Relaxed structures: Fm-3m Ar(111) on I41/amd ThSiO4(100)

4 cells of Ar(111) on 1 of ThSiO4(100), with [1-21] along [001]; the film is strained by −0.1% and −2.7% in the plane and +1.4% along its normal. The learned potential PET-MAD placed the film on the substrate, for up to three pairs of terminations. DFT then relaxed up to 6 Å on each side of the interface, with the rest of the substrate held and the rest of the film rigid, and the same atoms of each slab alone.

The interface (Ar28O48Si12Th12), relaxed in r2SCAN+rVV10:
100
Lattice="6.3307 0 0 0 7.1245 0 0 0 56" pbc="T T F"
O 5.184 3.557 7.143
O 5.887 7.122 7.14
O 3.647 1.237 8.241
O 1.098 2.316 8.238
O 1.097 4.799 8.235
O 3.648 5.877 8.237
Si 0.012 3.557 8.255
Th 3.281 3.558 8.337
Th 1.461 7.118 8.338
Si 4.732 7.12 8.256
O 5.36 3.561 9.611
O 5.721 7.122 9.608
O 2.652 3.563 10.592
O 2.095 7.12 10.592
Si 1.593 3.56 11.848
Si 3.154 7.119 11.847
O 4.195 1.256 11.861
O 0.554 2.298 11.862
Th 4.765 3.557 11.864
O 0.553 4.82 11.864
O 4.195 5.859 11.862
Th 6.312 7.122 11.863
O 2.121 0 13.113
O 2.627 3.562 13.113
O 5.792 0 14.154
O 5.287 3.562 14.154
Th 1.583 0 15.414
Si 4.748 0 15.414
O 3.704 1.261 15.414
O 1.044 2.302 15.414
Si 0 3.562 15.414
Th 3.165 3.562 15.414
O 1.044 4.823 15.414
O 3.704 5.864 15.414
O 5.792 0 16.675
O 5.287 3.562 16.675
O 2.121 0 17.716
O 2.627 3.562 17.716
Th 0 0 18.977
Si 3.165 0 18.977
O 4.21 1.261 18.977
O 0.539 2.302 18.977
Si 1.583 3.562 18.977
Th 4.748 3.562 18.977
O 0.539 4.823 18.977
O 4.21 5.864 18.977
O 2.121 0 20.237
O 2.627 3.562 20.237
O 5.792 0 21.278
O 5.287 3.562 21.278
Th 1.601 0 22.535
O 3.72 1.262 22.544
O 1.027 2.301 22.544
Th 3.146 3.562 22.536
O 1.027 4.824 22.544
O 3.72 5.863 22.544
Si 4.764 0 22.552
Si 6.314 3.562 22.552
O 5.821 0.001 23.812
O 5.257 3.563 23.812
O 2.204 0.001 24.807
O 2.539 3.564 24.809
Th 0.123 0.003 26.086
Th 4.622 3.565 26.087
Si 3.187 0.002 26.154
O 4.268 1.245 26.181
O 0.476 2.323 26.189
Si 1.558 3.565 26.157
O 0.476 4.807 26.185
O 4.268 5.885 26.184
O 2.045 0.003 27.286
O 2.7 3.566 27.288
Ar 5.436 0.062 29.314
Ar 5.46 3.626 29.348
Ar 2.222 1.83 30.181
Ar 2.277 5.39 30.219
Ar 4.799 1.781 32.769
Ar 4.778 5.343 32.984
Ar 1.59 0.037 33.331
Ar 1.59 3.59 33.329
Ar 3.613 0.105 36.267
Ar 0.447 1.886 36.267
Ar 3.613 3.667 36.267
Ar 0.447 5.448 36.267
Ar 5.723 0.105 39.297
Ar 2.558 1.886 39.297
Ar 5.723 3.667 39.297
Ar 2.558 5.448 39.297
Ar 1.502 0.105 42.327
Ar 4.668 1.886 42.327
Ar 1.502 3.667 42.327
Ar 4.668 5.448 42.327
Ar 3.565 0.07 45.499
Ar 0.399 1.851 45.499
Ar 3.565 3.632 45.499
Ar 0.399 5.413 45.499
Ar 5.668 0.084 48.618
Ar 2.502 1.865 48.618
Ar 5.668 3.646 48.618
Ar 2.502 5.427 48.618

The strained slab of Fm-3m Ar(111) alone (Ar28), relaxed in r2SCAN+rVV10:
28
Lattice="6.3307 0 0 0 7.1245 0 0 0 32" pbc="T T F"
Ar 5.635 0.239 6.697
Ar 2.473 2.017 6.695
Ar 5.642 3.81 6.696
Ar 2.473 5.584 6.694
Ar 1.459 0.23 9.811
Ar 4.619 2.022 9.813
Ar 1.455 3.8 9.813
Ar 4.613 5.586 9.815
Ar 3.547 0.217 12.955
Ar 0.381 1.998 12.955
Ar 3.547 3.779 12.955
Ar 0.381 5.561 12.955
Ar 5.657 0.217 15.985
Ar 2.491 1.998 15.985
Ar 5.657 3.779 15.985
Ar 2.491 5.561 15.985
Ar 1.436 0.217 19.015
Ar 4.602 1.998 19.015
Ar 1.436 3.779 19.015
Ar 4.602 5.561 19.015
Ar 3.499 0.182 22.187
Ar 0.333 1.963 22.187
Ar 3.499 3.744 22.187
Ar 0.333 5.526 22.187
Ar 5.602 0.196 25.306
Ar 2.436 1.977 25.306
Ar 5.602 3.758 25.306
Ar 2.436 5.54 25.306
